Relaxed structures from a DFT study of these cases:
- an O vacancy with added 2 H near the interface of amorphous Al2O3 on amorphous InGaZnO4
- an O vacancy near the interface of amorphous Al2O3 on amorphous InGaZnO4

They can include metastable forms and reference structures, such as a clean host or a free molecule. Learned potentials proposed many of the starting structures, and made any amorphous part.

A periodic cell (Al52Ga20H2In20O157Zn20, charge +2), relaxed in r2SCAN:
271
Lattice="11 0 0 0 11 0 0 0 25.6374" pbc="T T T"
O 7.571 9.473 0.242
O 0.272 9.911 0.244
Ga 8.289 3.744 0.328
In 2.574 3.956 0.511
O 5.683 7.172 0.639
Zn 6.964 0.251 0.72
Zn 3.554 0.547 0.71
Ga 5.694 5.297 1.08
O 8.958 5.33 1.09
In 3.571 7.511 1.104
In 9.41 9.088 1.067
O 5.872 3.239 1.185
In 10.942 6.142 1.183
O 1.389 7.719 1.155
O 3.841 5.379 1.353
O 9.096 2.666 1.62
O 3.335 9.827 1.629
O 3.104 2.216 1.664
Zn 0.003 2.9 1.667
O 0.414 0.97 1.756
Zn 1.457 9.65 1.846
O 0.93 4.494 2.201
O 5.823 0.307 2.384
O 8.77 10.621 2.454
Ga 5.782 2.142 2.589
O 9.645 7.547 2.553
O 6.4 5.58 2.866
Zn 8.445 5.823 2.944
Ga 10.343 0.321 3.083
O 4.299 7.713 3.104
Ga 2.848 2.056 3.458
Zn 8.85 2.908 3.511
O 0.381 9.748 3.497
In 4.265 9.904 3.514
O 7.148 2.139 3.841
O 1.054 6.738 3.759
O 4.595 2.732 3.911
Zn 4.972 4.739 3.96
Ga 1.342 4.896 3.995
Ga 10.731 8.002 3.988
In 7.355 10.951 4.129
O 2.936 0.416 4.232
O 9.372 4.58 4.258
Zn 2.878 7.149 4.298
In 6.045 7.353 4.28
O 1.62 3.035 4.354
O 10.091 1.492 4.481
O 6.012 9.416 4.502
O 3.205 5.216 4.614
O 7.935 6.934 5.007
Zn 1.584 10.234 5.01
O 2.95 8.883 5.124
Ga 5.754 2.485 5.492
O 6.179 4.303 5.531
O 8.747 10.089 5.466
Zn 0.141 2.959 5.644
O 10.66 8.177 5.796
O 0.859 4.92 5.947
O 6.604 0.948 5.954
In 8.298 5.032 5.953
O 5.058 6.878 6.115
In 2.809 4.11 6.441
In 9.753 0.571 6.458
O 4.189 2.416 6.623
In 8.652 8.278 6.579
Zn 0.291 6.565 6.728
O 0.804 10.798 6.7
In 3.892 8.356 6.915
Zn 2.783 0.971 7.024
O 9.762 2.647 7.041
O 1.54 2.521 7.142
Zn 5.685 5.433 7.306
O 4.154 10.469 7.307
O 9.402 6.353 7.391
O 1.765 7.724 7.568
In 6.367 10.868 7.666
O 7.45 4.443 7.783
O 7.043 8.867 7.813
Ga 0.788 9.31 7.804
O 8.435 0.468 8.138
O 4.059 4.569 8.115
In 8.107 2.593 8.522
Ga 4.441 2.722 8.561
O 10.084 9.127 8.56
O 6.099 1.9 8.677
In 0.256 3.028 8.734
Zn 8.541 5.541 8.997
O 4.189 8.382 9.044
O 3.322 1.223 9.174
O 5.94 6.168 9.201
Ga 3.876 10.292 9.2
O 1.941 9.803 9.278
Zn 2.286 7.747 9.537
O 10.93 1.174 9.618
O 9.492 3.866 9.639
In 6.3 8.18 9.645
O 1.836 3.891 9.814
O 5.685 10.418 9.845
Ga 9.919 7.959 10.023
In 9.338 10.956 9.965
Zn 1.609 0.489 10.12
Ga 4.625 5.284 10.109
O 0.459 7.028 10.173
O 8.302 7.068 10.219
O 4.547 3.424 10.415
Zn 6.151 1.299 10.574
O 8.099 1.566 10.606
O 3.138 6.384 10.692
Ga 2.877 2.9 11.071
In 1.173 5.404 11.173
O 9.744 9.377 11.258
O 2.178 1.331 11.732
In 9.326 2.877 11.696
O 3.343 9.297 11.804
O 0.252 3.548 11.882
O 5.403 5.883 11.889
Zn 7.524 6.208 11.924
Ga 4.215 7.467 11.915
O 5.875 8.454 11.932
O 5.198 1.18 12.217
Zn 4.995 10.286 12.278
O 8.248 4.508 12.45
O 2.779 4.06 12.578
O 10.125 1.11 12.792
Ga 9.78 8.847 13.023
Ga 0.94 1.123 13.078
O 8.277 7.693 13.166
Al 1.156 3.888 13.337
Zn 4.401 4.87 13.274
Ga 2.285 9.053 13.318
O 0.687 5.54 13.37
O 0.542 8.198 13.353
O 3.305 7.286 13.481
Ga 5.902 1.954 13.681
Ga 6.679 8.415 13.727
O 7.759 2.143 13.813
O 5.836 3.777 13.93
Al 7.673 3.99 14.032
O 6.234 10.165 14.04
O 1.502 10.655 13.967
O 1.068 2.503 14.321
Al 0.671 6.826 14.491
O 9.495 9.841 14.525
In 9.24 0.951 14.752
H 9.145 3.695 15.023
O 7.469 5.526 14.987
O 3.094 9.155 15.1
O 5.771 7.581 15.211
O 4.21 5.66 15.301
Al 3.682 7.47 15.287
O 5.268 1.399 15.375
O 10.238 7.078 15.499
O 1.976 6.6 15.632
Al 1.946 10.353 15.723
Al 6.141 10.868 15.659
Al 5.88 5.68 15.826
O 2.993 3.378 15.868
Al 9.877 8.847 15.945
Al 8.662 6.391 16.014
Al 1.304 2.466 16.115
Al 2.735 5.073 16.144
O 7.791 0.217 16.217
O 0.393 4.275 16.236
O 2.178 0.959 16.331
O 10.469 1.851 16.311
Al 4.554 2.69 16.427
O 8.262 8.145 16.355
O 0.44 9.574 16.405
Al 9.663 3.42 16.735
O 5.709 4.055 16.749
H 0.327 5.139 16.676
O 5.513 9.674 16.784
Al 6.58 8.195 16.933
O 8.859 5.04 17.17
O 7.988 2.697 17.279
O 3.908 7.584 17.276
O 6.64 6.357 17.363
Al 7.22 4.231 17.659
O 2.701 10.089 17.668
Al 7.862 1.03 17.794
Al 4.176 9.234 17.848
O 4.241 1.892 17.95
O 2.516 5.168 17.883
O 1.459 2.541 18.073
Al 0.942 9.514 18.137
Al 2.586 0.987 18.175
Al 2.741 6.834 18.406
O 6.434 0.453 18.648
O 10.201 3.392 18.552
O 1.356 7.86 18.555
Al 1.164 4.238 18.714
O 6.789 8.469 18.708
O 10.208 9.026 18.674
O 9.317 0.725 18.75
Al 10.849 1.737 18.8
O 0.074 5.649 18.799
O 0.871 0.171 18.857
Al 7.2 6.745 19.153
O 7.449 4.671 19.349
Al 9.418 4.955 19.261
O 8.937 6.745 19.339
Al 10.682 7.351 19.295
Al 5.082 1.443 19.499
O 4.544 9.264 19.626
Al 9.463 10.235 19.712
Al 6.367 9.908 19.817
O 3.307 0.804 19.905
O 3.448 6.69 20.004
O 5.935 6.336 20.333
O 1.864 4.217 20.392
O 0.456 1.878 20.515
O 5.967 2.74 20.461
O 7.969 10.162 20.546
Al 0.987 0.144 20.767
Al 6.135 4.57 20.807
Al 4.851 7.707 20.785
O 2.038 9.685 20.84
O 5.54 0.285 20.894
O 9.79 4.657 20.98
O 0.13 7.372 21.006
Al 3.745 10.378 20.99
Al 2.952 5.438 21.133
O 10.432 10.364 21.13
Al 1.305 2.965 21.546
O 6.214 8.72 21.456
O 4.378 4.519 21.652
Al 6.588 1.606 21.838
Al 1.653 8.127 21.805
Al 0.07 5.731 21.887
O 3.621 8.27 22.018
O 1.848 6.257 22.23
Al 7.577 9.582 22.172
O 8.252 2.313 22.265
O 7.177 4.833 22.303
Al 8.849 4.163 22.417
O 2.702 2.42 22.531
O 1.024 0.419 22.567
O 0.468 3.972 22.685
O 3.865 10.898 22.791
Al 4.15 3.333 22.949
Al 10.599 10.22 22.916
O 6.973 0.074 23.024
O 9.054 9.054 23.017
O 5.608 2.356 23.147
O 9.777 5.912 23.125
Al 2.482 0.823 23.349
O 0.751 8.817 23.288
O 5.016 6.433 23.541
Al 6.567 5.751 23.708
Al 4.146 7.907 23.653
Al 9.273 7.44 23.795
Al 5.345 10.823 23.783
Al 8.704 1.71 23.891
O 10.002 0.524 24.203
O 9.31 3.523 24.213
O 7.568 7.153 24.202
O 5.368 9.11 24.261
Al 0.089 3.937 24.372
O 4.068 3.47 24.709
O 2.831 8.044 24.785
O 2.151 0.532 25.007
Al 5.722 2.637 25.042
Al 1.044 8.38 25.034
O 6.687 4.597 25.089
O 7.507 1.942 25.202
O 0.993 5.157 25.235
Al 6.563 8.217 25.218
O 5.202 0.805 25.267
O 10.263 7.655 25.255
O 0.588 2.579 25.37
Al 0.443 0.747 25.527

A periodic cell (Al52Ga20H2In20O157Zn20, charge +2), relaxed in r2SCAN:
271
Lattice="11 0 0 0 11 0 0 0 25.6374" pbc="T T T"
O 0.275 9.907 0.228
Ga 8.294 3.707 0.308
O 7.546 9.456 0.253
In 2.563 3.949 0.494
Zn 6.955 0.237 0.736
Zn 3.558 0.55 0.716
O 5.686 7.165 0.677
In 9.397 9.093 1.05
Ga 5.691 5.283 1.071
O 8.95 5.3 1.069
In 3.569 7.488 1.124
O 5.843 3.231 1.178
In 10.922 6.134 1.153
O 1.388 7.71 1.171
O 3.837 5.36 1.369
O 9.095 2.65 1.626
Zn 0.002 2.912 1.649
O 0.406 0.974 1.74
O 3.111 2.208 1.692
O 3.298 9.884 1.711
Zn 1.427 9.648 1.83
O 0.913 4.519 2.189
O 5.798 0.309 2.419
O 8.727 10.634 2.431
O 9.615 7.533 2.536
Ga 5.74 2.149 2.582
O 6.396 5.587 2.865
Zn 8.424 5.81 2.905
Ga 10.302 0.347 3.043
O 4.29 7.732 3.125
Ga 2.843 2.077 3.476
Zn 8.835 2.936 3.503
O 0.326 9.752 3.464
In 4.222 9.928 3.568
O 7.121 2.178 3.827
O 1.054 6.758 3.793
O 4.588 2.752 3.929
Zn 4.967 4.761 3.945
Ga 1.329 4.918 3.983
Ga 10.691 7.989 3.963
In 7.326 10.963 4.12
O 9.367 4.607 4.25
O 1.571 3.056 4.289
Zn 2.881 7.16 4.332
In 6.038 7.382 4.294
O 2.909 0.501 4.449
O 10.051 1.498 4.459
O 3.199 5.22 4.603
O 5.961 9.455 4.57
O 7.921 6.977 5.024
Zn 1.457 10.16 5.012
O 2.925 8.924 5.126
O 8.711 10.082 5.44
Ga 5.846 2.546 5.469
O 6.209 4.372 5.529
Zn 0.152 2.935 5.597
O 10.656 8.198 5.765
O 6.711 1.017 5.973
O 0.871 4.925 5.972
In 8.312 5.082 5.951
O 5.017 6.919 6.122
In 9.687 0.573 6.431
In 2.83 4.15 6.444
Zn 2.942 0.995 6.511
O 4.28 2.478 6.604
In 8.662 8.3 6.588
Zn 0.333 6.612 6.706
O 0.697 10.804 6.663
In 3.905 8.443 6.917
O 1.631 2.448 7.023
O 9.789 2.647 7.016
Zn 5.687 5.488 7.324
O 4.169 10.59 7.287
O 9.44 6.388 7.374
O 1.775 7.809 7.565
In 6.416 10.926 7.672
O 7.482 4.495 7.803
O 7.042 8.91 7.791
Ga 0.783 9.385 7.825
O 4.059 4.607 8.1
O 8.474 0.504 8.19
In 8.138 2.641 8.537
Ga 4.482 2.772 8.533
In 0.307 2.926 8.595
O 10.096 9.177 8.596
O 6.137 1.946 8.66
Zn 8.611 5.591 8.989
O 4.202 8.517 9.028
O 5.962 6.249 9.21
O 1.972 9.907 9.249
Ga 3.9 10.447 9.169
O 3.43 1.348 9.423
Zn 2.336 7.874 9.544
O 9.612 3.906 9.587
In 6.293 8.275 9.635
O 10.919 1.232 9.724
O 1.827 3.711 9.778
O 5.731 10.492 9.817
In 9.325 0.013 10.06
Ga 9.98 8.011 10.05
Zn 1.592 0.496 10.184
Ga 4.732 5.337 10.199
O 0.54 7.1 10.17
O 8.353 7.135 10.19
O 4.656 3.491 10.393
Zn 6.162 1.375 10.583
O 8.113 1.68 10.629
O 3.199 6.448 10.631
In 1.332 5.366 10.904
Ga 3.025 2.773 10.992
O 9.827 9.405 11.324
In 9.412 3.064 11.617
O 2.088 1.38 11.783
Zn 7.488 6.35 11.846
O 3.289 9.295 11.849
O 5.397 5.972 11.933
Ga 4.212 7.535 11.94
O 5.862 8.537 11.938
O 0.063 4.261 12.137
O 5.167 1.211 12.214
O 8.063 4.555 12.26
Zn 4.937 10.323 12.339
O 2.743 4.138 12.355
O 10.063 1.304 12.756
Ga 0.871 1.085 13.123
Ga 9.807 8.766 13.075
O 8.235 7.709 13.163
Ga 2.216 8.97 13.345
Al 1.281 3.948 13.353
Zn 4.139 5.104 13.371
O 0.524 7.96 13.402
O 3.297 7.237 13.507
Ga 5.775 2.004 13.719
O 5.55 3.827 13.77
Al 7.292 4.138 13.758
Ga 6.657 8.457 13.765
O 1.32 10.545 13.944
O 7.648 2.376 13.953
O 6.21 10.216 14.053
O 1.12 2.5 14.237
H 9.715 4.514 14.16
O 1.338 5.268 14.417
O 9.48 9.866 14.496
H 9.805 3.902 14.578
In 9.107 0.989 14.696
Al 0.696 6.837 14.813
O 7.361 5.481 14.921
O 3.104 9.222 15.046
O 5.704 7.592 15.2
O 5.203 1.432 15.392
O 4.062 5.682 15.365
Al 3.658 7.516 15.384
O 10.115 7.099 15.534
Al 1.878 10.332 15.72
Al 6.093 10.913 15.682
Al 5.758 5.65 15.844
O 2.941 3.374 15.868
Al 2.334 5.07 16.037
Al 8.512 6.404 16.039
O 1.981 6.97 15.995
Al 9.775 8.883 15.97
O 10.351 1.964 16.088
Al 1.26 2.49 16.075
O 7.76 0.222 16.203
O 2.062 0.941 16.321
O 8.136 8.205 16.289
O 0.373 9.558 16.416
Al 4.463 2.734 16.459
O 0.546 4.133 16.621
O 5.705 4.032 16.725
O 5.472 9.73 16.796
Al 9.817 3.436 16.948
Al 6.464 8.201 16.93
O 8.845 4.955 17.014
O 8.03 2.657 17.283
O 6.705 6.344 17.283
O 4.054 7.641 17.323
Al 7.247 4.17 17.604
O 2.652 10.076 17.649
Al 7.877 1.008 17.804
O 2.567 5.17 17.832
O 4.203 1.858 17.948
Al 4.16 9.295 17.891
Al 0.899 9.477 18.147
Al 2.531 0.964 18.191
O 1.399 2.418 18.191
Al 2.741 6.838 18.287
Al 1.149 4.254 18.5
O 1.353 7.854 18.62
O 6.44 0.44 18.659
O 10.118 3.322 18.714
O 6.744 8.439 18.7
O 10.162 8.973 18.663
O 9.337 0.684 18.754
O 0.04 5.607 18.905
O 0.836 0.09 18.955
Al 10.861 1.708 18.981
Al 7.185 6.715 19.125
O 7.44 4.654 19.299
O 8.912 6.709 19.325
Al 10.677 7.311 19.314
Al 9.409 4.928 19.368
Al 5.063 1.425 19.493
O 4.538 9.286 19.651
Al 9.474 10.193 19.726
Al 6.366 9.889 19.827
O 3.31 0.768 19.91
O 3.455 6.697 19.925
O 1.873 4.173 20.29
O 5.934 6.314 20.319
O 5.948 2.73 20.454
O 7.971 10.129 20.55
O 0.436 1.801 20.663
Al 4.829 7.685 20.749
Al 0.978 0.071 20.845
Al 6.109 4.555 20.789
O 5.547 0.281 20.91
O 2.057 9.647 20.896
Al 2.931 5.414 21.006
O 0.064 7.368 21.046
Al 3.749 10.367 21.01
O 9.736 4.643 21.067
O 10.414 10.301 21.171
Al 1.35 2.99 21.499
O 6.203 8.699 21.456
O 4.356 4.521 21.628
Al 6.559 1.594 21.831
Al 1.644 8.075 21.798
Al 0.062 5.709 21.9
O 3.631 8.2 22.026
O 1.853 6.225 22.15
Al 7.57 9.554 22.176
O 8.221 2.279 22.265
O 7.147 4.809 22.305
Al 8.794 4.098 22.449
O 2.707 2.38 22.511
O 1.027 0.302 22.651
O 0.529 3.977 22.669
O 3.873 10.871 22.811
Al 4.13 3.336 22.932
O 6.983 0.057 23.045
Al 10.587 10.151 22.953
O 5.593 2.354 23.147
O 9.032 9.02 23.051
O 9.827 5.87 23.212
O 0.73 8.729 23.307
Al 2.487 0.803 23.36
O 5 6.387 23.636
Al 6.559 5.724 23.715
Al 4.144 7.872 23.66
Al 9.279 7.406 23.814
Al 5.352 10.791 23.796
Al 8.666 1.643 23.882
O 9.978 0.492 24.224
O 9.306 3.476 24.196
O 7.569 7.116 24.218
Al 0.081 3.959 24.336
O 5.37 9.079 24.263
O 4.048 3.454 24.701
O 2.845 8.051 24.817
O 2.162 0.558 25.03
Al 5.708 2.627 25.032
Al 1.05 8.357 25.043
O 6.688 4.565 25.09
O 7.495 1.925 25.211
O 1 5.163 25.222
Al 6.557 8.185 25.222
O 5.205 0.784 25.278
O 10.249 7.651 25.288
O 0.58 2.596 25.357
Al 0.438 0.755 25.504

A periodic cell (Al52Ga20H2In20O157Zn20, charge +4), relaxed in r2SCAN:
271
Lattice="11 0 0 0 11 0 0 0 25.6374" pbc="T T T"
O 7.567 9.443 0.25
O 0.33 9.968 0.198
Ga 8.287 3.684 0.266
In 2.557 3.952 0.451
O 5.681 7.147 0.591
Zn 6.943 0.23 0.651
Zn 3.566 0.585 0.691
Ga 5.7 5.277 1.021
O 9.026 5.277 0.955
In 9.444 9.132 1.01
In 3.595 7.484 1.095
O 5.908 3.225 1.168
In 10.977 6.178 1.159
O 1.439 7.756 1.167
O 3.856 5.344 1.388
Zn 10.922 3.002 1.602
O 0.424 1.068 1.703
O 3.165 2.248 1.677
O 9.022 2.658 1.655
O 3.304 9.935 1.685
Zn 1.441 9.685 1.814
O 0.892 4.549 2.216
O 5.816 0.304 2.352
O 8.79 10.641 2.401
O 9.622 7.549 2.502
Ga 5.732 2.141 2.567
O 6.419 5.646 2.795
Zn 8.426 5.802 2.753
Ga 10.345 0.416 2.994
O 4.298 7.785 3.103
Ga 2.862 2.133 3.449
O 0.328 9.805 3.446
Zn 8.777 2.935 3.536
In 4.189 9.979 3.543
Zn 4.925 4.822 3.821
O 1.042 6.819 3.804
O 7.081 2.059 3.892
O 4.613 2.794 3.915
Ga 10.668 8.04 3.943
Ga 1.332 4.976 3.984
In 7.35 10.895 3.952
O 9.295 4.655 4.173
O 1.647 3.12 4.327
Zn 2.872 7.228 4.315
In 6.026 7.443 4.267
O 2.907 0.565 4.444
O 10.065 1.538 4.426
O 3.203 5.295 4.588
O 5.907 9.56 4.605
O 7.905 7.138 5.01
Zn 1.429 10.248 5.009
O 2.896 8.999 5.104
O 6.189 4.511 5.41
Ga 5.912 2.677 5.459
O 8.517 10.182 5.522
Zn 0.212 2.944 5.577
O 10.603 8.283 5.748
In 8.275 5.236 5.846
O 0.867 4.97 5.957
O 5.011 7.02 6.102
In 9.608 0.649 6.378
O 7.07 1.56 6.381
In 2.839 4.195 6.415
Zn 3.003 1.08 6.462
O 4.357 2.536 6.609
In 8.635 8.364 6.616
O 0.604 10.861 6.647
Zn 0.312 6.667 6.662
In 3.895 8.536 6.879
O 1.677 2.48 7.05
O 9.861 2.689 6.968
Zn 5.642 5.584 7.275
O 4.239 10.688 7.261
O 9.428 6.442 7.359
O 1.751 7.872 7.528
In 6.451 0.029 7.683
O 7.421 4.631 7.679
O 7.058 9.019 7.847
Ga 0.752 9.43 7.779
In 8.013 2.706 8.133
O 4.05 4.659 8.097
O 8.519 0.593 8.294
Ga 4.472 2.829 8.552
In 0.273 2.909 8.589
O 10.09 9.197 8.622
O 6.143 2.043 8.838
Zn 8.561 5.59 8.943
O 4.151 8.578 8.985
Ga 3.866 10.511 9.135
O 5.938 6.317 9.188
O 1.934 9.993 9.208
O 3.402 1.404 9.436
O 9.411 3.776 9.508
Zn 2.317 7.902 9.499
In 6.237 8.334 9.634
O 1.735 3.741 9.809
O 5.667 10.531 9.821
O 10.851 1.371 9.962
Ga 9.981 7.964 10.041
In 9.41 10.912 10.002
O 0.556 7.092 10.135
Zn 1.555 0.524 10.226
Ga 4.713 5.381 10.158
O 8.365 7.092 10.185
O 4.577 3.552 10.414
Zn 6.024 1.384 10.62
O 3.197 6.489 10.623
Ga 2.961 2.805 10.99
In 1.348 5.407 10.964
O 8.024 1.277 11.063
O 9.865 9.352 11.334
In 9.493 3.044 11.511
O 2.06 1.407 11.828
Zn 7.505 6.285 11.815
O 3.264 9.297 11.845
O 5.411 5.985 11.909
Ga 4.212 7.549 11.927
O 5.851 8.567 11.928
H 8.04 1.034 11.999
O 0.026 4.301 12.18
O 8.074 4.461 12.213
O 5.082 1.213 12.265
Zn 4.906 10.32 12.333
O 2.696 4.15 12.387
O 10.048 1.327 12.814
O 8.237 7.658 13.138
Ga 9.823 8.681 13.063
Ga 0.863 1.073 13.177
Zn 4.155 5.115 13.311
Al 1.234 3.936 13.391
O 0.549 7.915 13.399
Ga 2.217 8.963 13.35
O 3.317 7.23 13.501
Al 7.296 4.094 13.712
Ga 6.678 8.449 13.732
Ga 5.686 2.011 13.758
O 5.545 3.834 13.772
O 7.591 2.312 13.93
O 6.288 10.23 14.036
O 1.311 10.526 13.976
O 1.052 2.495 14.306
O 1.349 5.227 14.486
O 9.489 9.8 14.479
In 8.971 0.857 14.59
Al 0.725 6.814 14.823
O 7.403 5.432 14.883
O 3.147 9.238 15.029
O 5.737 7.582 15.169
O 4.112 5.681 15.339
O 5.189 1.403 15.431
Al 3.716 7.535 15.362
O 10.15 7.071 15.546
Al 1.905 10.308 15.745
Al 6.091 10.882 15.678
Al 5.805 5.609 15.807
O 2.988 3.38 15.883
Al 2.466 5.115 15.988
Al 8.538 6.366 16.015
O 2.039 6.992 15.961
Al 9.796 8.84 15.974
Al 1.387 2.51 16.11
O 7.761 0.189 16.214
O 10.309 1.718 16.152
O 2.076 0.925 16.347
O 8.159 8.167 16.276
O 0.363 9.581 16.441
Al 4.487 2.705 16.512
O 0.445 3.983 16.612
O 5.725 4.001 16.721
H 10.262 0.963 16.766
O 5.481 9.696 16.778
Al 6.485 8.17 16.911
Al 9.787 3.386 17.006
O 8.847 4.905 16.976
O 8.045 2.617 17.265
O 6.731 6.306 17.255
O 4.086 7.615 17.308
Al 7.261 4.148 17.6
O 2.659 10.037 17.648
Al 7.845 0.978 17.824
O 2.533 5.164 17.781
Al 4.181 9.268 17.889
O 4.184 1.836 17.991
Al 2.529 0.923 18.237
O 1.405 2.401 18.216
Al 0.915 9.444 18.177
Al 2.767 6.823 18.277
Al 1.157 4.238 18.498
O 1.353 7.802 18.597
O 6.419 0.408 18.657
O 9.376 0.649 18.684
O 6.773 8.416 18.675
O 10.183 8.943 18.682
O 10.075 3.268 18.769
O 0.025 5.554 18.898
O 0.847 0.085 18.959
Al 10.882 1.707 19.07
Al 7.203 6.7 19.108
O 7.468 4.601 19.296
O 8.922 6.675 19.323
Al 10.683 7.268 19.312
Al 9.405 4.899 19.421
Al 5.039 1.37 19.529
O 4.564 9.244 19.635
Al 9.496 10.173 19.725
Al 6.382 9.848 19.829
O 3.298 0.69 19.944
O 3.489 6.675 19.903
O 1.896 4.17 20.269
O 5.954 6.272 20.283
O 5.945 2.684 20.44
O 7.988 10.145 20.534
O 0.47 1.792 20.714
Al 4.875 7.649 20.735
Al 6.105 4.514 20.763
O 2.028 9.581 20.844
Al 1.018 0.05 20.858
O 5.553 0.225 20.918
Al 2.963 5.404 20.991
O 0.063 7.321 21.045
Al 3.742 10.243 21.047
O 9.733 4.653 21.131
O 10.428 10.32 21.168
O 6.271 8.652 21.414
Al 1.403 2.997 21.509
O 4.377 4.497 21.599
Al 6.551 1.535 21.811
Al 1.63 8.057 21.786
Al 0.119 5.69 21.93
O 3.693 8.284 21.98
O 1.918 6.251 22.13
O 8.23 2.183 22.188
Al 7.608 9.532 22.164
O 7.154 4.758 22.271
Al 8.732 3.935 22.371
O 2.759 2.365 22.478
O 1.081 0.253 22.652
O 0.623 4.005 22.667
O 3.882 10.847 22.823
Al 4.164 3.329 22.918
O 7.01 0.032 23.039
O 9.069 9 23.042
Al 10.613 10.146 22.953
O 5.62 2.335 23.129
Al 2.521 0.817 23.349
O 0.745 8.712 23.294
O 10.064 5.871 23.369
O 5.048 6.409 23.512
Al 4.183 7.888 23.62
Al 6.591 5.716 23.669
Al 8.673 1.607 23.841
Al 9.359 7.396 23.832
Al 5.371 10.782 23.781
O 9.269 3.465 24.097
O 10.002 0.495 24.194
O 7.632 7.083 24.188
O 5.425 9.071 24.227
Al 0.013 4.153 24.291
O 4.081 3.469 24.684
O 2.888 8.068 24.785
O 2.171 0.706 25.022
Al 5.728 2.631 25.009
O 6.684 4.555 25.049
Al 1.097 8.387 25.033
O 7.514 1.912 25.172
O 1.069 5.23 25.235
Al 6.607 8.168 25.181
O 5.215 0.788 25.252
O 0.489 2.715 25.326
O 10.294 7.701 25.311
Al 0.443 0.85 25.472
